Relaxed structures from a DFT study of the etch step *Hf + *OH + HF(g) + H2O(g) → *Hf-F + H2O(g) + H2O(g) (HF turning OH into H2O, with H2O as the proton's relay) on amorphous HfO2 with 6.7 OH per nm²

They can include metastable forms and reference structures, such as a clean host or a free molecule. Learned potentials proposed many of the starting structures, and made any amorphous part.

A slab (FH17Hf28O64), relaxed in r2SCAN+rVV10 with the first 49 atoms held:
110
Lattice="11.0452 0 0 -0.3012 10.8186 0 0 0 30" pbc="T T F"
H 3.936 6.808 6
O 4.147 7.473 6.655
H 0.503 1.544 7.021
H 2.618 3.776 7.005
O 1.034 0.885 7.479
O 1.971 3.436 7.627
H 6.892 8.544 7.691
O 1.544 9.102 7.87
O 9.528 8.735 8.066
Hf 3.057 7.979 8.209
H 4.377 10.627 8.22
O 2.018 6.307 8.3
O 4.565 9.685 8.312
O 6.901 8.257 8.61
Hf -0.088 9.996 8.559
O 10.165 4.413 8.75
Hf 2.333 1.742 8.914
O 4.261 1.958 8.916
Hf 1.026 4.792 8.981
H 6.879 6.044 8.958
O 9.872 0.572 9.287
O 6.962 5.309 9.578
O 7.571 2.533 9.751
Hf 8.725 8.243 9.782
O 1.72 0.124 9.932
Hf 5.617 9.168 10.042
O 1.548 3.061 10.13
Hf 8.717 4.309 10.109
O 3.958 7.954 10.117
Hf 5.618 2.347 10.356
O 9.403 6.454 10.389
O 10.53 9.066 10.431
O 5.564 0.263 10.567
Hf 8.797 1.012 10.78
O 7.66 9.826 10.836
O 0.983 5.385 10.872
O 5.046 4.194 10.951
O 6.887 7.56 10.973
O 9.74 2.813 11.216
Hf 6.206 5.764 11.69
O 1.466 8.172 11.661
Hf 0.733 10.249 11.7
Hf -0.152 6.857 11.828
Hf 0.517 3.438 11.92
O 7.726 4.499 11.956
O 4.279 2.079 12.061
O 6.846 1.814 12.203
Hf 3.387 7.977 12.179
O 5.192 9.052 12.168
O 9.987 0.157 12.226
O 4.172 6.111 12.329
O 1.008 1.482 12.361
O 2.801 10.15 12.545
Hf 5.189 0.304 12.646
O 10.292 5.038 12.586
Hf 4.02 4.002 12.746
O 9.398 8.093 12.793
Hf 7.368 8.715 12.771
O 2.085 3.878 13.163
O 6.723 6.89 13.476
Hf 7.461 3.112 13.631
O 5.749 4.227 13.618
O 6.681 10.462 13.557
O 0.46 9.899 13.722
O 0.387 6.862 13.916
Hf 10.764 1.06 13.955
O 8.844 1.702 14.214
O -0.084 3.155 14.215
O 3.02 8.099 14.254
O 4.362 0.227 14.5
Hf 10.202 5.145 14.569
Hf 10.149 8.573 14.74
Hf 2.253 10.043 14.735
O 8.262 4.69 14.801
H 5.769 4.854 14.943
O 7.943 8.754 14.864
O 3.18 5.18 15.035
O 6.551 1.869 15.129
O 1.481 1.22 15.177
Hf 1.845 3.35 15.159
Hf 7.944 0.153 15.252
O 9.66 10.495 15.336
O 3.854 2.842 15.379
Hf 7.401 6.689 15.385
Hf 1.916 6.791 15.386
O 9.446 6.821 15.617
O 0.722 5.048 15.818
O 5.855 5.292 15.861
O 0.986 8.601 15.86
Hf 4.923 1.285 16.108
H 0.644 1.101 16.623
O 6.109 10.59 16.645
O 3.1 10.611 16.683
Hf 4.169 4.63 16.821
H 6.022 9.649 16.897
O 6.592 7.637 16.952
F 8.763 1.232 17.104
H 9.796 1.242 17.245
O 2.931 6.426 17.184
O 2.262 3.599 17.284
O 0.094 1.244 17.455
H 6.017 7.123 17.538
H 2.556 10.518 17.47
O 5.006 2.764 17.646
H 1.641 4.27 17.593
H 0.493 2.009 17.888
H 3.14 6.878 18.005
H 5.564 2.789 18.425
O 4.882 5.496 18.507
H 5.581 5.16 19.07

A slab (FH17Hf28O64), relaxed in r2SCAN+rVV10 with the first 49 atoms held:
110
Lattice="11.0452 0 0 -0.3012 10.8186 0 0 0 30" pbc="T T F"
H 3.936 6.808 6
O 4.147 7.473 6.655
H 0.503 1.544 7.021
H 2.618 3.776 7.005
O 1.034 0.885 7.479
O 1.971 3.436 7.627
H 6.892 8.544 7.691
O 1.544 9.102 7.87
O 9.528 8.735 8.066
Hf 3.057 7.979 8.209
H 4.377 10.627 8.22
O 2.018 6.307 8.3
O 4.565 9.685 8.312
O 6.901 8.257 8.61
Hf -0.088 9.996 8.559
O 10.165 4.413 8.75
Hf 2.333 1.742 8.914
O 4.261 1.958 8.916
Hf 1.026 4.792 8.981
H 6.879 6.044 8.958
O 9.872 0.572 9.287
O 6.962 5.309 9.578
O 7.571 2.533 9.751
Hf 8.725 8.243 9.782
O 1.72 0.124 9.932
Hf 5.617 9.168 10.042
O 1.548 3.061 10.13
Hf 8.717 4.309 10.109
O 3.958 7.954 10.117
Hf 5.618 2.347 10.356
O 9.403 6.454 10.389
O 10.53 9.066 10.431
O 5.564 0.263 10.567
Hf 8.797 1.012 10.78
O 7.66 9.826 10.836
O 0.983 5.385 10.872
O 5.046 4.194 10.951
O 6.887 7.56 10.973
O 9.74 2.813 11.216
Hf 6.206 5.764 11.69
O 1.466 8.172 11.661
Hf 0.733 10.249 11.7
Hf -0.152 6.857 11.828
Hf 0.517 3.438 11.92
O 7.726 4.499 11.956
O 4.279 2.079 12.061
O 6.846 1.814 12.203
Hf 3.387 7.977 12.179
O 5.192 9.052 12.168
O 9.961 0.163 12.262
O 0.982 1.479 12.339
O 4.173 6.115 12.327
O 2.796 10.173 12.549
Hf 5.169 0.303 12.635
O 10.301 5.041 12.603
Hf 4.017 3.999 12.749
O 9.417 8.096 12.786
Hf 7.389 8.689 12.751
O 2.084 3.864 13.161
O 6.777 6.871 13.48
O 6.691 10.453 13.495
Hf 7.481 3.138 13.614
O 5.764 4.259 13.586
O 0.456 9.908 13.732
O 0.394 6.873 13.925
Hf 10.788 1.067 13.99
O 8.859 1.733 14.245
O -0.077 3.159 14.233
O 3.014 8.105 14.246
O 4.419 0.172 14.52
Hf 10.209 5.158 14.589
Hf 10.157 8.605 14.744
O 8.277 4.695 14.8
H 5.741 4.967 14.803
O 7.971 8.779 14.83
Hf 2.255 10.09 14.754
O 3.178 5.189 15.002
Hf 7.918 0.148 15.141
O 1.571 1.23 15.072
O 6.553 1.878 15.071
Hf 1.847 3.327 15.159
O 3.893 2.868 15.303
Hf 7.402 6.739 15.438
Hf 1.918 6.809 15.377
O 9.637 10.533 15.397
O 9.462 6.861 15.632
O 5.804 5.392 15.744
O 0.736 5.05 15.838
O 1.001 8.617 15.874
Hf 4.946 1.316 16.092
Hf 4.206 4.634 16.721
O 6.359 7.948 16.717
O 3.116 10.682 16.707
O 6.225 10.693 16.671
H 6.125 9.719 16.841
O 3 6.416 17.181
O 2.378 3.59 17.255
H 5.753 7.499 17.317
H 2.505 10.745 17.446
O 5.128 2.831 17.577
H 7.941 4.091 17.617
H 1.705 4.168 17.634
O 7.698 5.655 17.557
F 7.901 3.15 17.824
H 6.029 2.947 17.92
H 3.211 6.956 17.944
H 6.73 5.637 17.963
H 8.262 6.179 18.136
O 5.299 5.515 18.335
H 5.229 5.118 19.207

A slab (FH17Hf28O64), relaxed in r2SCAN+rVV10 with the first 49 atoms held:
110
Lattice="11.0452 0 0 -0.3012 10.8186 0 0 0 30" pbc="T T F"
H 3.936 6.808 6
O 4.147 7.473 6.655
H 0.503 1.544 7.021
H 2.618 3.776 7.005
O 1.034 0.885 7.479
O 1.971 3.436 7.627
H 6.892 8.544 7.691
O 1.544 9.102 7.87
O 9.528 8.735 8.066
Hf 3.057 7.979 8.209
H 4.377 10.627 8.22
O 2.018 6.307 8.3
O 4.565 9.685 8.312
O 6.901 8.257 8.61
Hf -0.088 9.996 8.559
O 10.165 4.413 8.75
Hf 2.333 1.742 8.914
O 4.261 1.958 8.916
Hf 1.026 4.792 8.981
H 6.879 6.044 8.958
O 9.872 0.572 9.287
O 6.962 5.309 9.578
O 7.571 2.533 9.751
Hf 8.725 8.243 9.782
O 1.72 0.124 9.932
Hf 5.617 9.168 10.042
O 1.548 3.061 10.13
Hf 8.717 4.309 10.109
O 3.958 7.954 10.117
Hf 5.618 2.347 10.356
O 9.403 6.454 10.389
O 10.53 9.066 10.431
O 5.564 0.263 10.567
Hf 8.797 1.012 10.78
O 7.66 9.826 10.836
O 0.983 5.385 10.872
O 5.046 4.194 10.951
O 6.887 7.56 10.973
O 9.74 2.813 11.216
Hf 6.206 5.764 11.69
O 1.466 8.172 11.661
Hf 0.733 10.249 11.7
Hf -0.152 6.857 11.828
Hf 0.517 3.438 11.92
O 7.726 4.499 11.956
O 4.279 2.079 12.061
O 6.846 1.814 12.203
Hf 3.387 7.977 12.179
O 5.192 9.052 12.168
O 9.964 0.171 12.259
O 0.99 1.485 12.344
O 4.174 6.119 12.339
Hf 5.161 0.3 12.638
O 10.29 5.041 12.591
O 2.792 10.188 12.555
Hf 7.385 8.691 12.747
Hf 4.033 3.974 12.801
O 9.409 8.096 12.811
O 2.076 3.946 13.149
O 6.749 6.887 13.46
O 6.706 10.458 13.487
Hf 7.489 3.139 13.59
O 5.803 4.292 13.587
O 0.45 9.912 13.731
O 0.397 6.865 13.921
Hf 10.786 1.067 13.988
O -0.067 3.162 14.209
O 8.862 1.74 14.272
O 3.008 8.123 14.25
O 4.462 0.111 14.536
Hf 10.248 5.151 14.576
O 8.296 4.726 14.81
Hf 10.164 8.612 14.763
Hf 2.258 10.101 14.76
H 5.76 4.962 14.851
O 7.923 8.748 14.87
O 6.546 1.883 15.027
O 3.887 2.852 15.021
O 3.198 5.247 15.046
Hf 7.898 0.151 15.145
O 1.557 1.238 15.072
Hf 1.868 3.337 15.128
Hf 7.469 6.68 15.368
Hf 1.917 6.821 15.381
O 9.612 10.525 15.385
O 9.509 6.84 15.65
O 0.749 5.03 15.844
O 5.845 5.417 15.771
O 0.984 8.643 15.865
Hf 4.892 1.431 16.021
O 6.531 0.022 16.725
O 3.107 10.781 16.702
Hf 4.213 4.795 16.811
O 2.499 3.505 17.183
O 2.922 6.518 17.197
O 6.945 7.4 17.188
H 6.1 9.993 17.17
H 2.792 0.077 17.431
O 5.179 2.973 17.444
H 6.195 6.977 17.649
H 1.819 3.93 17.718
H 9.502 5.927 17.848
H 6.027 3.144 17.894
H 3.083 6.994 18.015
H 8.129 6.603 18.091
O 4.977 5.682 18.447
O 8.752 5.912 18.455
H 8.004 4.693 18.58
F 7.403 3.905 18.724
H 5.641 5.189 18.944

A slab (FH13Hf28O62), relaxed in r2SCAN+rVV10 with the first 49 atoms held:
104
Lattice="11.0452 0 0 -0.3012 10.8186 0 0 0 30" pbc="T T F"
H 3.94 6.81 6
O 4.15 7.47 6.65
H 0.5 1.54 7.02
H 2.62 3.78 7.01
O 1.03 0.89 7.48
O 1.97 3.44 7.63
H 6.89 8.54 7.69
O 1.54 9.1 7.87
O 9.53 8.74 8.07
Hf 3.06 7.98 8.21
H 4.38 10.63 8.22
O 2.02 6.31 8.3
O 4.56 9.68 8.31
O 6.9 8.26 8.61
Hf -0.09 10 8.56
O 10.17 4.41 8.75
Hf 2.33 1.74 8.91
O 4.26 1.96 8.92
Hf 1.03 4.79 8.98
H 6.88 6.04 8.96
O 9.87 0.57 9.29
O 6.96 5.31 9.58
O 7.57 2.53 9.75
Hf 8.72 8.24 9.78
O 1.72 0.12 9.93
Hf 5.62 9.17 10.04
O 1.55 3.06 10.13
Hf 8.72 4.31 10.11
O 3.96 7.95 10.12
Hf 5.62 2.35 10.36
O 9.4 6.45 10.39
O 10.53 9.07 10.43
O 5.56 0.26 10.57
Hf 8.8 1.01 10.78
O 7.66 9.83 10.84
O 0.98 5.39 10.87
O 5.05 4.19 10.95
O 6.89 7.56 10.97
O 9.74 2.81 11.22
Hf 6.21 5.76 11.69
O 1.47 8.17 11.66
Hf 0.73 10.25 11.7
Hf -0.15 6.86 11.83
Hf 0.52 3.44 11.92
O 7.73 4.5 11.96
O 4.28 2.08 12.06
O 6.85 1.81 12.2
Hf 3.39 7.98 12.18
O 5.19 9.05 12.17
O 9.96 0.16 12.263
O 0.981 1.477 12.338
O 4.176 6.111 12.328
Hf 5.152 0.3 12.636
O 10.3 5.038 12.595
O 2.798 10.178 12.551
Hf 7.384 8.696 12.745
Hf 4.027 4.006 12.767
O 9.409 8.091 12.791
O 2.09 3.866 13.159
O 6.738 6.883 13.466
O 6.689 10.456 13.489
Hf 7.481 3.121 13.612
O 5.773 4.242 13.613
O 0.454 9.901 13.729
O 0.396 6.869 13.915
Hf 10.789 1.06 13.989
O -0.072 3.152 14.228
O 3.022 8.108 14.243
O 8.86 1.722 14.261
O 4.432 0.153 14.535
Hf 10.226 5.15 14.58
O 8.281 4.697 14.805
Hf 10.16 8.594 14.752
O 7.943 8.761 14.833
Hf 2.252 10.084 14.762
H 5.796 4.885 14.92
O 3.205 5.192 15.005
Hf 7.914 0.126 15.141
O 1.571 1.222 15.07
O 6.563 1.86 15.091
Hf 1.859 3.32 15.159
O 3.899 2.852 15.303
Hf 7.428 6.694 15.377
Hf 1.932 6.8 15.37
O 9.631 10.517 15.392
O 9.467 6.836 15.614
O 0.751 5.047 15.816
O 5.875 5.328 15.841
O 0.999 8.613 15.861
Hf 4.936 1.321 16.098
O 3.117 10.677 16.711
O 6.249 10.698 16.71
Hf 4.189 4.653 16.779
O 6.678 7.657 16.966
H 6.163 9.772 17.008
O 2.352 3.586 17.242
O 2.982 6.449 17.162
H 2.52 10.729 17.462
O 5.059 2.809 17.597
H 1.679 4.156 17.632
H 6.165 7.149 17.607
H 3.134 6.926 17.98
H 5.56 2.947 18.404
F 4.95 5.375 18.451

A slab (FH13Hf28O62), relaxed in r2SCAN+rVV10 with the first 49 atoms held:
104
Lattice="11.0452 0 0 -0.3012 10.8186 0 0 0 30" pbc="T T F"
H 3.94 6.81 6
O 4.15 7.47 6.65
H 0.5 1.54 7.02
H 2.62 3.78 7.01
O 1.03 0.89 7.48
O 1.97 3.44 7.63
H 6.89 8.54 7.69
O 1.54 9.1 7.87
O 9.53 8.74 8.07
Hf 3.06 7.98 8.21
H 4.38 10.63 8.22
O 2.02 6.31 8.3
O 4.56 9.68 8.31
O 6.9 8.26 8.61
Hf -0.09 10 8.56
O 10.17 4.41 8.75
Hf 2.33 1.74 8.91
O 4.26 1.96 8.92
Hf 1.03 4.79 8.98
H 6.88 6.04 8.96
O 9.87 0.57 9.29
O 6.96 5.31 9.58
O 7.57 2.53 9.75
Hf 8.72 8.24 9.78
O 1.72 0.12 9.93
Hf 5.62 9.17 10.04
O 1.55 3.06 10.13
Hf 8.72 4.31 10.11
O 3.96 7.95 10.12
Hf 5.62 2.35 10.36
O 9.4 6.45 10.39
O 10.53 9.07 10.43
O 5.56 0.26 10.57
Hf 8.8 1.01 10.78
O 7.66 9.83 10.84
O 0.98 5.39 10.87
O 5.05 4.19 10.95
O 6.89 7.56 10.97
O 9.74 2.81 11.22
Hf 6.21 5.76 11.69
O 1.47 8.17 11.66
Hf 0.73 10.25 11.7
Hf -0.15 6.86 11.83
Hf 0.52 3.44 11.92
O 7.73 4.5 11.96
O 4.28 2.08 12.06
O 6.85 1.81 12.2
Hf 3.39 7.98 12.18
O 5.19 9.05 12.17
O 9.964 0.168 12.262
O 0.988 1.482 12.341
O 4.18 6.116 12.334
Hf 5.156 0.299 12.636
O 10.293 5.041 12.592
O 2.793 10.185 12.552
Hf 7.387 8.694 12.747
Hf 4.032 3.991 12.787
O 9.408 8.1 12.801
O 2.083 3.919 13.153
O 6.761 6.877 13.465
O 6.702 10.46 13.483
Hf 7.483 3.13 13.599
O 5.792 4.272 13.597
O 0.45 9.907 13.729
O 0.397 6.868 13.914
Hf 10.79 1.065 13.989
O -0.067 3.156 14.214
O 3.017 8.116 14.245
O 8.862 1.732 14.27
O 4.457 0.103 14.537
Hf 10.239 5.151 14.576
O 8.286 4.711 14.81
Hf 10.161 8.603 14.758
Hf 2.251 10.086 14.76
H 5.749 4.946 14.89
O 7.918 8.753 14.857
O 3.21 5.229 15.033
Hf 7.905 0.14 15.14
O 1.565 1.228 15.072
O 6.551 1.872 15.053
O 3.893 2.849 15.139
Hf 1.87 3.332 15.142
Hf 7.453 6.667 15.369
Hf 1.928 6.802 15.37
O 9.617 10.519 15.387
O 9.484 6.836 15.613
O 0.752 5.041 15.819
O 5.845 5.391 15.806
O 0.989 8.629 15.858
Hf 4.901 1.377 16.041
O 3.108 10.728 16.706
O 6.246 10.795 16.733
Hf 4.198 4.736 16.836
F 6.865 7.482 17.06
H 6.108 9.928 17.136
O 2.396 3.57 17.217
O 2.931 6.49 17.191
H 2.792 0.021 17.435
O 5.037 2.843 17.541
H 1.704 4.108 17.619
H 3.025 6.965 18.018
H 5.565 3.004 18.327
O 5.036 5.392 18.5
H 5.568 6.191 18.55

A slab (FH13Hf28O62), relaxed in r2SCAN+rVV10 with the first 49 atoms held:
104
Lattice="11.0452 0 0 -0.3012 10.8186 0 0 0 30" pbc="T T F"
H 3.936 6.808 6
O 4.147 7.473 6.655
H 0.503 1.544 7.021
H 2.618 3.776 7.005
O 1.034 0.885 7.479
O 1.971 3.436 7.627
H 6.892 8.544 7.691
O 1.544 9.102 7.87
O 9.528 8.735 8.066
Hf 3.057 7.979 8.209
H 4.377 10.627 8.22
O 2.018 6.307 8.3
O 4.565 9.685 8.312
O 6.901 8.257 8.61
Hf -0.088 9.996 8.559
O 10.165 4.413 8.75
Hf 2.333 1.742 8.914
O 4.261 1.958 8.916
Hf 1.026 4.792 8.981
H 6.879 6.044 8.958
O 9.872 0.572 9.287
O 6.962 5.309 9.578
O 7.571 2.533 9.751
Hf 8.725 8.243 9.782
O 1.72 0.124 9.932
Hf 5.617 9.168 10.042
O 1.548 3.061 10.13
Hf 8.717 4.309 10.109
O 3.958 7.954 10.117
Hf 5.618 2.347 10.356
O 9.403 6.454 10.389
O 10.53 9.066 10.431
O 5.564 0.263 10.567
Hf 8.797 1.012 10.78
O 7.66 9.826 10.836
O 0.983 5.385 10.872
O 5.046 4.194 10.951
O 6.887 7.56 10.973
O 9.74 2.813 11.216
Hf 6.206 5.764 11.69
O 1.466 8.172 11.661
Hf 0.733 10.249 11.7
Hf -0.152 6.857 11.828
Hf 0.517 3.438 11.92
O 7.726 4.499 11.956
O 4.279 2.079 12.061
O 6.846 1.814 12.203
Hf 3.387 7.977 12.179
O 5.192 9.052 12.168
O 9.964 0.172 12.259
O 0.991 1.486 12.345
O 4.179 6.12 12.339
Hf 5.157 0.299 12.635
O 10.289 5.041 12.592
O 2.791 10.187 12.55
Hf 7.387 8.694 12.747
Hf 4.034 3.981 12.796
O 9.408 8.102 12.802
O 2.079 3.945 13.152
O 6.762 6.879 13.467
O 6.705 10.462 13.479
Hf 7.484 3.137 13.594
O 5.796 4.285 13.595
O 0.447 9.91 13.729
O 0.395 6.869 13.915
Hf 10.788 1.067 13.989
O -0.066 3.158 14.211
O 3.011 8.118 14.244
O 8.86 1.737 14.272
O 4.462 0.087 14.536
Hf 10.239 5.152 14.576
O 8.287 4.714 14.814
Hf 10.158 8.607 14.758
Hf 2.249 10.087 14.761
H 5.747 4.949 14.888
O 7.915 8.757 14.86
O 6.545 1.878 15.039
Hf 7.9 0.145 15.139
O 1.559 1.232 15.076
O 3.886 2.838 15.062
Hf 1.872 3.334 15.133
O 3.216 5.244 15.054
Hf 7.454 6.669 15.371
Hf 1.92 6.807 15.37
O 9.613 10.523 15.387
O 9.484 6.84 15.613
O 0.753 5.039 15.82
O 5.844 5.396 15.805
O 0.987 8.636 15.858
Hf 4.888 1.397 16.015
O 6.538 0.001 16.73
O 3.102 10.749 16.703
Hf 4.2 4.782 16.855
F 6.865 7.477 17.066
H 6.09 9.96 17.146
O 2.423 3.566 17.205
O 2.904 6.509 17.208
H 2.779 0.061 17.422
O 5.042 2.878 17.509
H 1.72 4.087 17.612
H 2.995 7.004 18.023
H 5.616 3.013 18.267
O 5.059 5.47 18.489
H 5.601 6.265 18.501
